Relaxed structures from a DFT study of NF3 adsorbed on hydroxylated bixbyite Y2O3(111), with 3.1 bridging OH per nm²

They can include metastable forms and reference structures, such as a clean host or a free molecule. Learned potentials proposed many of the starting structures, and made any amorphous part.

A slab (F3H12NO78Y48), relaxed in r2SCAN+rVV10 with the first 49 atoms held:
142
Lattice="14.9658 0 0 -7.4829 12.9608 0 0 0 28" pbc="T T F"
H -1.825 3.313 5.002
H 5.525 9.718 5.001
H -3.696 12.884 5
H 0.259 6.599 5.153
H -1.896 9.438 5.152
H 1.629 9.884 5.155
O -1.912 3.443 5.949
O 5.454 9.578 5.948
O -3.539 12.895 5.947
O 0.044 6.606 6.089
O -1.782 9.615 6.089
O 1.737 9.692 6.09
O 3.625 6.319 6.573
O -3.821 6.657 6.573
O 0.195 12.936 6.573
O 10.947 0.073 6.771
O 9.253 3.142 6.771
O 2.075 3.438 6.77
O 5.58 3.372 6.772
O 7.615 6.438 6.772
O 9.425 9.44 6.77
Y -1.958 5.545 7.085
Y 3.656 8.487 7.086
Y -1.699 11.879 7.085
Y 3.739 2.058 7.239
Y 7.326 2.067 7.162
Y 11.31 2.204 7.24
Y 9.509 5.306 7.162
Y 5.612 5.577 7.162
Y 7.397 8.688 7.24
Y 1.765 5.472 7.426
Y -0.001 8.637 7.362
Y -3.624 8.691 7.426
Y 1.857 11.748 7.427
Y 0.221 2.395 7.503
Y -5.519 11.567 7.505
Y 5.295 11.95 7.504
O 1.839 0.818 7.775
O 13.335 1.179 7.775
O 7.274 10.954 7.776
O 5.481 0.798 8.087
O 11.531 4.343 8.086
O -0.264 4.528 8.118
O 5.435 7.81 8.087
O 3.69 10.464 8.118
O -3.429 10.92 8.118
O -1.657 7.545 8.301
O 1.773 7.75 8.301
O -0.12 10.617 8.302
O 7.571 2.311 9.309
O 5.703 5.24 9.308
O 9.172 5.394 9.308
O 11.026 1.926 9.479
O 3.641 2.443 9.478
O 7.781 8.581 9.478
O 2.046 5.155 9.643
O -4.039 8.606 9.643
O 1.991 12.149 9.644
O 0.228 2.148 9.734
O -5.736 11.684 9.735
O 5.506 12.081 9.734
Y 2.101 0.946 10.112
Y 13.094 1.343 10.112
Y 7.253 10.663 10.112
Y 5.616 1.34 10.19
Y 10.991 4.187 10.188
Y 5.84 7.42 10.188
Y 0.004 4.323 10.324
Y -3.741 10.79 10.325
Y 3.735 10.8 10.323
Y 7.482 4.315 10.36
Y 9.129 1.213 10.489
Y 3.972 4.441 10.488
Y 1.877 7.292 10.535
Y 9.345 7.293 10.486
Y -2.105 7.684 10.536
Y 0.225 10.932 10.537
O -0.225 6.487 10.905
O 1.976 9.52 10.908
O -1.753 9.907 10.911
O 4.024 0.022 11.012
O 12.93 3.472 11.012
O 5.492 9.458 11.009
O 7.185 0.057 11.191
O 11.315 6.186 11.188
O 3.948 6.7 11.187
O 5.784 3.228 11.394
O 9.272 3.389 11.393
O 7.389 6.329 11.393
O 13.183 0.867 12.351
O 1.642 1.109 12.351
O 7.621 10.981 12.35
O 0.272 4.123 12.532
O -4.048 10.658 12.534
O 3.776 11.133 12.531
O 9.533 0.825 12.588
O 3.433 4.287 12.589
O 9.477 7.838 12.583
O 1.647 7.457 12.839
O -1.846 7.802 12.848
O 0.197 10.638 12.857
Y -0.206 6.245 13.148
Y 2.183 9.656 13.149
Y -1.761 3.161 13.218
Y 5.628 9.855 13.215
Y -1.973 10.012 13.152
Y -3.867 12.902 13.218
Y 7.482 12.959 13.287
Y 3.655 6.432 13.419
Y -3.742 6.575 13.422
Y 0.085 12.9 13.426
Y 9.352 3.048 13.544
Y 5.449 3.327 13.545
Y 7.642 6.571 13.543
Y 11.318 0.145 13.573
Y 1.949 3.083 13.571
Y 9.177 9.723 13.572
O 7.346 2.187 13.926
O -2.062 5.201 13.889
O 9.389 5.261 13.924
O 5.709 5.495 13.926
O 4.015 8.57 13.877
O -1.949 12.144 13.88
O 3.808 1.968 14.1
O 11.353 2.313 14.097
O 7.282 8.671 14.096
O -0.049 2.033 14.564
O 5.746 11.901 14.564
O -5.699 11.982 14.563
O 1.863 5.232 14.708
O -3.926 8.705 14.705
O 2.025 11.975 14.7
H -0.285 2.04 15.496
N 0.002 7.969 15.529
H 5.854 11.692 15.495
H -5.575 12.18 15.495
H 1.956 11.83 15.647
H 1.81 5.312 15.664
H -3.769 8.72 15.653
F 1.202 8.657 15.657
F -0.919 9.003 15.665
F -0.095 7.344 16.736

A slab (F3H12NO78Y48), relaxed in r2SCAN+rVV10 with the first 49 atoms held:
142
Lattice="14.9658 0 0 -7.4829 12.9608 0 0 0 28" pbc="T T F"
H -1.825 3.313 5.002
H 5.525 9.718 5.001
H -3.696 12.884 5
H 0.259 6.599 5.153
H -1.896 9.438 5.152
H 1.629 9.884 5.155
O -1.912 3.443 5.949
O 5.454 9.578 5.948
O -3.539 12.895 5.947
O 0.044 6.606 6.089
O -1.782 9.615 6.089
O 1.737 9.692 6.09
O 3.625 6.319 6.573
O -3.821 6.657 6.573
O 0.195 12.936 6.573
O 10.947 0.073 6.771
O 9.253 3.142 6.771
O 2.075 3.438 6.77
O 5.58 3.372 6.772
O 7.615 6.438 6.772
O 9.425 9.44 6.77
Y -1.958 5.545 7.085
Y 3.656 8.487 7.086
Y -1.699 11.879 7.085
Y 3.739 2.058 7.239
Y 7.326 2.067 7.162
Y 11.31 2.204 7.24
Y 9.509 5.306 7.162
Y 5.612 5.577 7.162
Y 7.397 8.688 7.24
Y 1.765 5.472 7.426
Y -0.001 8.637 7.362
Y -3.624 8.691 7.426
Y 1.857 11.748 7.427
Y 0.221 2.395 7.503
Y -5.519 11.567 7.505
Y 5.295 11.95 7.504
O 1.839 0.818 7.775
O 13.335 1.179 7.775
O 7.274 10.954 7.776
O 5.481 0.798 8.087
O 11.531 4.343 8.086
O -0.264 4.528 8.118
O 5.435 7.81 8.087
O 3.69 10.464 8.118
O -3.429 10.92 8.118
O -1.657 7.545 8.301
O 1.773 7.75 8.301
O -0.12 10.617 8.302
O 7.57 2.314 9.307
O 5.702 5.242 9.308
O 9.172 5.396 9.307
O 11.026 1.927 9.477
O 3.641 2.442 9.478
O 7.779 8.582 9.478
O 2.045 5.154 9.642
O -4.038 8.608 9.644
O 1.991 12.148 9.644
O 0.229 2.147 9.733
O -5.736 11.684 9.735
O 5.504 12.08 9.735
Y 2.102 0.945 10.112
Y 13.094 1.343 10.111
Y 7.252 10.663 10.112
Y 5.617 1.34 10.189
Y 10.992 4.189 10.188
Y 5.838 7.421 10.189
Y 0.005 4.32 10.323
Y -3.74 10.791 10.325
Y 3.733 10.801 10.326
Y 7.482 4.317 10.359
Y 9.129 1.216 10.483
Y 3.973 4.44 10.486
Y 1.877 7.288 10.533
Y 9.345 7.295 10.485
Y -2.105 7.685 10.536
Y 0.227 10.935 10.539
O -0.226 6.485 10.908
O 1.973 9.515 10.907
O -1.748 9.909 10.911
O 4.026 0.021 11.011
O 12.931 3.471 11.008
O 5.489 9.459 11.011
O 7.186 0.059 11.189
O 11.316 6.189 11.186
O 3.945 6.699 11.187
O 5.785 3.228 11.392
O 9.273 3.393 11.39
O 7.388 6.331 11.392
O 13.187 0.867 12.348
O 1.644 1.106 12.351
O 7.619 10.979 12.35
O 0.274 4.124 12.532
O -4.047 10.658 12.534
O 3.764 11.128 12.54
O 9.536 0.832 12.576
O 3.435 4.282 12.584
O 9.476 7.838 12.582
O 1.644 7.451 12.846
O -1.844 7.804 12.849
O 0.206 10.648 12.872
Y -0.211 6.242 13.145
Y 2.179 9.636 13.144
Y -1.759 3.158 13.214
Y 5.624 9.854 13.218
Y -1.972 10.015 13.151
Y -3.865 12.901 13.218
Y 7.483 12.957 13.286
Y 3.655 6.423 13.423
Y -3.742 6.576 13.422
Y 0.088 12.913 13.427
Y 9.355 3.053 13.541
Y 5.45 3.327 13.543
Y 7.642 6.571 13.543
Y 11.316 0.152 13.569
Y 1.952 3.081 13.572
Y 9.176 9.722 13.571
O 7.348 2.194 13.925
O -2.066 5.197 13.875
O 9.389 5.263 13.923
O 5.71 5.494 13.925
O 4.014 8.563 13.878
O -1.946 12.147 13.884
O 3.811 1.966 14.099
O 11.355 2.318 14.092
O 7.281 8.671 14.097
O -0.047 2.03 14.563
O 5.744 11.901 14.562
O -5.698 11.98 14.563
O 1.892 5.209 14.706
O -3.929 8.701 14.706
O 2.025 12.072 14.734
H -0.282 2.041 15.494
H 5.85 11.696 15.494
H -5.574 12.178 15.495
F 1.092 9.095 15.631
F -1.062 9.248 15.61
H 1.808 5.333 15.655
H -3.774 8.716 15.654
H 1.977 11.972 15.688
N 0.067 9.952 16.062
F 0.035 9.678 17.395

A slab (F3H12NO78Y48), relaxed in r2SCAN+rVV10 with the first 49 atoms held:
142
Lattice="14.9658 0 0 -7.4829 12.9608 0 0 0 28" pbc="T T F"
H -1.825 3.313 5.002
H 5.525 9.718 5.001
H -3.696 12.884 5
H 0.259 6.599 5.153
H -1.896 9.438 5.152
H 1.629 9.884 5.155
O -1.912 3.443 5.949
O 5.454 9.578 5.948
O -3.539 12.895 5.947
O 0.044 6.606 6.089
O -1.782 9.615 6.089
O 1.737 9.692 6.09
O 3.625 6.319 6.573
O -3.821 6.657 6.573
O 0.195 12.936 6.573
O 10.947 0.073 6.771
O 9.253 3.142 6.771
O 2.075 3.438 6.77
O 5.58 3.372 6.772
O 7.615 6.438 6.772
O 9.425 9.44 6.77
Y -1.958 5.545 7.085
Y 3.656 8.487 7.086
Y -1.699 11.879 7.085
Y 3.739 2.058 7.239
Y 7.326 2.067 7.162
Y 11.31 2.204 7.24
Y 9.509 5.306 7.162
Y 5.612 5.577 7.162
Y 7.397 8.688 7.24
Y 1.765 5.472 7.426
Y -0.001 8.637 7.362
Y -3.624 8.691 7.426
Y 1.857 11.748 7.427
Y 0.221 2.395 7.503
Y -5.519 11.567 7.505
Y 5.295 11.95 7.504
O 1.839 0.818 7.775
O 13.335 1.179 7.775
O 7.274 10.954 7.776
O 5.481 0.798 8.087
O 11.531 4.343 8.086
O -0.264 4.528 8.118
O 5.435 7.81 8.087
O 3.69 10.464 8.118
O -3.429 10.92 8.118
O -1.657 7.545 8.301
O 1.773 7.75 8.301
O -0.12 10.617 8.302
O 7.572 2.314 9.308
O 5.704 5.241 9.308
O 9.174 5.396 9.308
O 11.026 1.927 9.478
O 3.64 2.443 9.478
O 7.781 8.581 9.478
O 2.045 5.155 9.643
O -4.037 8.606 9.644
O 1.991 12.149 9.644
O 0.229 2.147 9.733
O -5.737 11.684 9.735
O 5.504 12.08 9.734
Y 2.101 0.945 10.112
Y 13.093 1.342 10.111
Y 7.251 10.663 10.112
Y 5.616 1.342 10.189
Y 10.993 4.189 10.189
Y 5.841 7.42 10.188
Y 0.004 4.321 10.324
Y -3.742 10.791 10.323
Y 3.733 10.799 10.325
Y 7.483 4.317 10.36
Y 9.13 1.215 10.487
Y 3.973 4.441 10.487
Y 1.879 7.291 10.534
Y 9.347 7.295 10.487
Y -2.101 7.685 10.537
Y 0.225 10.935 10.537
O -0.225 6.485 10.911
O 1.972 9.518 10.91
O -1.752 9.906 10.906
O 4.026 0.023 11.012
O 12.931 3.47 11.01
O 5.49 9.458 11.01
O 7.184 0.062 11.189
O 11.32 6.189 11.19
O 3.949 6.699 11.186
O 5.785 3.229 11.393
O 9.274 3.392 11.393
O 7.391 6.33 11.393
O 13.182 0.864 12.35
O 1.642 1.106 12.351
O 7.618 10.981 12.35
O 0.273 4.12 12.531
O -4.053 10.661 12.53
O 3.769 11.129 12.534
O 9.532 0.829 12.585
O 3.435 4.284 12.587
O 9.48 7.838 12.585
O 1.652 7.452 12.836
O -1.833 7.806 12.863
O 0.196 10.652 12.855
Y -1.978 10.018 13.147
Y -1.761 3.158 13.216
Y -0.199 6.24 13.151
Y 2.172 9.649 13.15
Y 5.622 9.852 13.217
Y -3.868 12.903 13.218
Y 7.48 12.958 13.287
Y 3.655 6.429 13.42
Y -3.736 6.577 13.425
Y 0.083 12.908 13.423
Y 9.355 3.052 13.544
Y 5.45 3.329 13.544
Y 7.644 6.571 13.544
Y 11.316 0.144 13.571
Y 1.95 3.082 13.572
Y 9.175 9.725 13.57
O 7.348 2.192 13.927
O -2.062 5.197 13.879
O 9.394 5.264 13.926
O 5.711 5.495 13.925
O 4.009 8.569 13.88
O -1.951 12.146 13.888
O 3.809 1.968 14.099
O 11.353 2.312 14.097
O 7.281 8.671 14.095
O -0.049 2.031 14.563
O 5.743 11.899 14.563
O -5.7 11.982 14.564
O 1.869 5.222 14.695
O -3.916 8.72 14.703
O 2.02 11.988 14.704
F 0.469 8.683 15.364
H -0.284 2.042 15.495
H 5.85 11.692 15.495
H -5.577 12.179 15.496
H 1.787 5.348 15.644
N -0.706 9.417 15.623
H -3.779 8.724 15.653
H 1.963 11.852 15.653
F -0.233 10.448 16.375
F -1.314 8.623 16.561

A slab (F3H12NO78Y48), relaxed in r2SCAN+rVV10 with the first 49 atoms held:
142
Lattice="14.9658 0 0 -7.4829 12.9608 0 0 0 28" pbc="T T F"
H -1.825 3.313 5.002
H 5.525 9.718 5.001
H -3.696 12.884 5
H 0.259 6.599 5.153
H -1.896 9.438 5.152
H 1.629 9.884 5.155
O -1.912 3.443 5.949
O 5.454 9.578 5.948
O -3.539 12.895 5.947
O 0.044 6.606 6.089
O -1.782 9.615 6.089
O 1.737 9.692 6.09
O 3.625 6.319 6.573
O -3.821 6.657 6.573
O 0.195 12.936 6.573
O 10.947 0.073 6.771
O 9.253 3.142 6.771
O 2.075 3.438 6.77
O 5.58 3.372 6.772
O 7.615 6.438 6.772
O 9.425 9.44 6.77
Y -1.958 5.545 7.085
Y 3.656 8.487 7.086
Y -1.699 11.879 7.085
Y 3.739 2.058 7.239
Y 7.326 2.067 7.162
Y 11.31 2.204 7.24
Y 9.509 5.306 7.162
Y 5.612 5.577 7.162
Y 7.397 8.688 7.24
Y 1.765 5.472 7.426
Y -0.001 8.637 7.362
Y -3.624 8.691 7.426
Y 1.857 11.748 7.427
Y 0.221 2.395 7.503
Y -5.519 11.567 7.505
Y 5.295 11.95 7.504
O 1.839 0.818 7.775
O 13.335 1.179 7.775
O 7.274 10.954 7.776
O 5.481 0.798 8.087
O 11.531 4.343 8.086
O -0.264 4.528 8.118
O 5.435 7.81 8.087
O 3.69 10.464 8.118
O -3.429 10.92 8.118
O -1.657 7.545 8.301
O 1.773 7.75 8.301
O -0.12 10.617 8.302
O 7.571 2.313 9.308
O 5.703 5.241 9.307
O 9.173 5.394 9.308
O 11.026 1.927 9.478
O 3.64 2.443 9.477
O 7.78 8.581 9.477
O 2.044 5.155 9.643
O -4.038 8.606 9.643
O 1.992 12.15 9.644
O 0.228 2.148 9.734
O -5.736 11.684 9.735
O 5.505 12.081 9.734
Y 2.101 0.945 10.112
Y 13.093 1.343 10.111
Y 7.252 10.663 10.112
Y 5.616 1.341 10.189
Y 10.992 4.189 10.188
Y 5.839 7.42 10.188
Y 0.003 4.323 10.325
Y -3.742 10.79 10.325
Y 3.734 10.799 10.324
Y 7.482 4.316 10.36
Y 9.129 1.215 10.488
Y 3.972 4.441 10.487
Y 1.877 7.292 10.535
Y 9.345 7.294 10.485
Y -2.104 7.684 10.537
Y 0.226 10.936 10.535
O -0.227 6.487 10.913
O 1.975 9.519 10.909
O -1.752 9.907 10.908
O 4.025 0.022 11.011
O 12.93 3.471 11.011
O 5.49 9.458 11.009
O 7.185 0.063 11.188
O 11.317 6.188 11.188
O 3.947 6.7 11.186
O 5.784 3.229 11.393
O 9.273 3.39 11.393
O 7.388 6.329 11.392
O 1.641 1.107 12.35
O 7.619 10.981 12.349
O 13.18 0.865 12.35
O 0.27 4.124 12.534
O -4.046 10.657 12.535
O 3.771 11.13 12.532
O 9.533 0.826 12.588
O 3.434 4.284 12.585
O 9.475 7.838 12.581
O 1.648 7.456 12.839
O 0.198 10.652 12.844
O -1.843 7.807 12.858
Y 2.175 9.656 13.149
Y -1.967 10.016 13.146
Y -1.762 3.159 13.217
Y -0.206 6.246 13.154
Y 5.623 9.852 13.216
Y -3.868 12.901 13.218
Y 7.481 12.957 13.285
Y 3.654 6.43 13.42
Y -3.743 6.577 13.424
Y 0.084 12.904 13.422
Y 9.354 3.05 13.544
Y 5.449 3.328 13.544
Y 7.642 6.571 13.543
Y 11.318 0.144 13.571
Y 1.949 3.082 13.571
Y 9.175 9.722 13.57
O 7.347 2.19 13.926
O -2.065 5.199 13.884
O 9.39 5.262 13.925
O 5.708 5.495 13.925
O 4.009 8.57 13.879
O -1.949 12.146 13.883
O 3.808 1.967 14.098
O 11.352 2.311 14.099
O 7.279 8.67 14.094
O -0.05 2.031 14.562
O 5.744 11.899 14.563
O -5.701 11.982 14.562
O 1.875 5.218 14.698
O -3.944 8.699 14.71
O 2.021 11.966 14.702
F 0.463 8.24 15.3
H -0.285 2.039 15.494
H 5.854 11.69 15.494
H -5.577 12.18 15.494
H 1.797 5.341 15.648
H -3.784 8.724 15.656
H 1.962 11.845 15.653
F -1.003 9.749 15.817
F -1.307 7.704 16.388
N -0.339 8.665 16.383

A slab (F3H12NO78Y48), relaxed in r2SCAN+rVV10 with the first 49 atoms held:
142
Lattice="14.9658 0 0 -7.4829 12.9608 0 0 0 28" pbc="T T F"
H -1.825 3.313 5.002
H 5.525 9.718 5.001
H -3.696 12.884 5
H 0.259 6.599 5.153
H -1.896 9.438 5.152
H 1.629 9.884 5.155
O -1.912 3.443 5.949
O 5.454 9.578 5.948
O -3.539 12.895 5.947
O 0.044 6.606 6.089
O -1.782 9.615 6.089
O 1.737 9.692 6.09
O 3.625 6.319 6.573
O -3.821 6.657 6.573
O 0.195 12.936 6.573
O 10.947 0.073 6.771
O 9.253 3.142 6.771
O 2.075 3.438 6.77
O 5.58 3.372 6.772
O 7.615 6.438 6.772
O 9.425 9.44 6.77
Y -1.958 5.545 7.085
Y 3.656 8.487 7.086
Y -1.699 11.879 7.085
Y 3.739 2.058 7.239
Y 7.326 2.067 7.162
Y 11.31 2.204 7.24
Y 9.509 5.306 7.162
Y 5.612 5.577 7.162
Y 7.397 8.688 7.24
Y 1.765 5.472 7.426
Y -0.001 8.637 7.362
Y -3.624 8.691 7.426
Y 1.857 11.748 7.427
Y 0.221 2.395 7.503
Y -5.519 11.567 7.505
Y 5.295 11.95 7.504
O 1.839 0.818 7.775
O 13.335 1.179 7.775
O 7.274 10.954 7.776
O 5.481 0.798 8.087
O 11.531 4.343 8.086
O -0.264 4.528 8.118
O 5.435 7.81 8.087
O 3.69 10.464 8.118
O -3.429 10.92 8.118
O -1.657 7.545 8.301
O 1.773 7.75 8.301
O -0.12 10.617 8.302
O 7.588 2.295 9.328
O 5.712 5.236 9.307
O 9.17 5.381 9.313
O 11.011 1.918 9.5
O 3.643 2.444 9.472
O 7.785 8.574 9.473
O 2.044 5.163 9.635
O -4.041 8.604 9.639
O 0.231 2.152 9.729
O -5.737 11.687 9.729
O 5.509 12.077 9.725
O 1.989 12.158 9.661
Y 2.099 0.948 10.105
Y 13.091 1.338 10.107
Y 7.254 10.661 10.105
Y 5.629 1.323 10.193
Y 10.978 4.169 10.2
Y 5.845 7.417 10.187
Y 0.004 4.327 10.312
Y -3.744 10.79 10.317
Y 3.734 10.794 10.313
Y 7.5 4.304 10.377
Y 3.967 4.448 10.45
Y 1.875 7.311 10.537
Y 9.348 7.289 10.486
Y -2.106 7.681 10.526
Y 0.221 10.929 10.539
Y 9.116 1.209 10.578
O -0.218 6.495 10.903
O 1.973 9.528 10.918
O -1.762 9.902 10.909
O 4.019 0.025 11.001
O 12.939 3.474 10.992
O 5.503 9.451 10.998
O 7.189 0.042 11.218
O 11.317 6.184 11.178
O 3.94 6.702 11.178
O 5.77 3.23 11.384
O 7.391 6.326 11.397
O 9.266 3.382 11.456
O 13.196 0.853 12.333
O 1.639 1.115 12.345
O 7.629 10.977 12.343
O 0.289 4.135 12.518
O -4.073 10.664 12.513
O 3.819 11.153 12.487
O 3.428 4.285 12.568
O 9.483 7.844 12.582
O 9.463 0.849 12.738
O -1.838 7.793 12.837
O 1.644 7.468 12.867
O 0.176 10.602 12.88
Y -0.207 6.254 13.136
Y -1.732 3.156 13.188
Y 2.219 9.684 13.186
Y 5.648 9.862 13.199
Y -2.018 9.992 13.151
Y -3.878 12.9 13.202
Y 7.483 12.953 13.281
Y 3.636 6.464 13.414
Y -3.728 6.575 13.41
Y 5.304 3.416 13.475
Y 7.658 6.579 13.541
Y 0.111 12.726 13.524
Y 11.327 0.111 13.589
Y 1.921 3.077 13.573
Y 9.178 9.73 13.571
F 7.213 2.221 13.74
Y 9.447 3.067 13.695
O 4.043 8.569 13.846
O -1.983 12.123 13.838
O -2.056 5.192 13.857
O 9.418 5.287 13.902
O 5.695 5.511 13.923
O 3.794 1.981 14.105
O 11.421 2.307 14.053
O 7.293 8.671 14.093
O -0.038 2.033 14.556
O 2.265 11.625 14.625
O 5.77 11.901 14.556
O -5.693 11.983 14.557
O 1.92 5.194 14.705
O -3.861 8.758 14.669
H -0.298 2.045 15.48
H 5.826 11.68 15.489
H 1.875 11.823 15.483
H -5.574 12.18 15.49
H -3.708 8.766 15.618
F 7.804 0.189 15.712
H 1.823 5.33 15.651
F 8.846 2.847 15.847
O 6.593 2.224 16.535
N 7.591 1.817 16.783

A slab (F3H12NO78Y48), relaxed in r2SCAN+rVV10 with the first 49 atoms held:
142
Lattice="14.9658 0 0 -7.4829 12.9608 0 0 0 28" pbc="T T F"
H -1.825 3.313 5.002
H 5.525 9.718 5.001
H -3.696 12.884 5
H 0.259 6.599 5.153
H -1.896 9.438 5.152
H 1.629 9.884 5.155
O -1.912 3.443 5.949
O 5.454 9.578 5.948
O -3.539 12.895 5.947
O 0.044 6.606 6.089
O -1.782 9.615 6.089
O 1.737 9.692 6.09
O 3.625 6.319 6.573
O -3.821 6.657 6.573
O 0.195 12.936 6.573
O 10.947 0.073 6.771
O 9.253 3.142 6.771
O 2.075 3.438 6.77
O 5.58 3.372 6.772
O 7.615 6.438 6.772
O 9.425 9.44 6.77
Y -1.958 5.545 7.085
Y 3.656 8.487 7.086
Y -1.699 11.879 7.085
Y 3.739 2.058 7.239
Y 7.326 2.067 7.162
Y 11.31 2.204 7.24
Y 9.509 5.306 7.162
Y 5.612 5.577 7.162
Y 7.397 8.688 7.24
Y 1.765 5.472 7.426
Y -0.001 8.637 7.362
Y -3.624 8.691 7.426
Y 1.857 11.748 7.427
Y 0.221 2.395 7.503
Y -5.519 11.567 7.505
Y 5.295 11.95 7.504
O 1.839 0.818 7.775
O 13.335 1.179 7.775
O 7.274 10.954 7.776
O 5.481 0.798 8.087
O 11.531 4.343 8.086
O -0.264 4.528 8.118
O 5.435 7.81 8.087
O 3.69 10.464 8.118
O -3.429 10.92 8.118
O -1.657 7.545 8.301
O 1.773 7.75 8.301
O -0.12 10.617 8.302
O 7.56 2.345 9.328
O 5.716 5.237 9.346
O 9.161 5.419 9.354
O 11.041 1.919 9.465
O 3.626 2.445 9.468
O 7.79 8.597 9.477
O 2.057 5.159 9.639
O 1.986 12.148 9.627
O 0.231 2.144 9.728
O -4.046 8.608 9.658
O -5.734 11.682 9.736
O 5.51 12.083 9.731
Y 2.105 0.946 10.105
Y 13.096 1.345 10.109
Y 7.266 10.664 10.104
Y 5.625 1.328 10.178
Y 10.996 4.203 10.197
Y 5.845 7.42 10.198
Y 0.011 4.317 10.315
Y -3.724 10.79 10.304
Y 3.716 10.819 10.288
Y 9.13 1.222 10.47
Y 7.482 4.34 10.537
Y 3.976 4.43 10.499
Y 1.877 7.303 10.508
Y -2.085 7.683 10.531
Y 0.216 10.933 10.528
Y 9.328 7.307 10.552
O -0.195 6.481 10.894
O 1.979 9.53 10.904
O -1.75 9.901 10.901
O 4.027 0.011 10.995
O 12.94 3.476 11.017
O 5.475 9.484 10.98
O 7.188 0.043 11.182
O 11.33 6.222 11.211
O 3.93 6.707 11.205
O 5.698 3.158 11.394
O 9.341 3.325 11.355
O 7.379 6.46 11.437
O 13.211 0.845 12.348
O 1.66 1.105 12.347
O 7.642 10.91 12.398
O 0.323 4.096 12.502
O -4.035 10.653 12.508
O 3.777 11.155 12.502
O 9.531 0.803 12.582
O 3.5 4.325 12.648
O -1.751 7.791 12.83
O 9.442 7.819 12.752
O 0.194 10.606 12.843
F 7.439 4.345 12.943
O 1.649 7.498 12.855
Y -0.155 6.213 13.146
Y 2.166 9.691 13.144
Y 5.528 9.964 13.116
Y -1.75 3.149 13.22
Y -1.95 9.989 13.162
Y -3.829 12.912 13.2
Y -7.456 12.95 13.292
Y 3.543 6.485 13.404
Y 0.097 12.856 13.435
Y 9.311 3.012 13.52
Y 5.521 3.248 13.548
Y -3.606 6.57 13.453
Y 11.326 0.172 13.579
Y 1.98 3.079 13.564
Y -5.618 9.781 13.619
Y 7.936 6.379 13.718
O 4.043 8.589 13.815
O -1.956 5.188 13.906
O 9.732 5.18 13.866
O -1.947 12.107 13.866
O 7.314 1.999 14.038
O 3.848 1.957 14.073
O 11.361 2.304 14.067
F 5.54 5.55 14.145
O 7.197 8.869 14.386
O 5.745 11.912 14.541
O -5.638 12.015 14.55
O -0.017 2.023 14.552
O 1.808 5.254 14.666
O -3.683 8.855 14.656
O 2.069 11.869 14.662
H -0.246 2.029 15.485
N 7.704 9.335 15.542
H 5.828 11.615 15.453
H -5.534 12.167 15.493
H 1.703 5.379 15.613
H -3.633 8.831 15.616
H 2.006 11.753 15.614
F 7.967 6.683 15.763
O 6.914 9.626 16.383
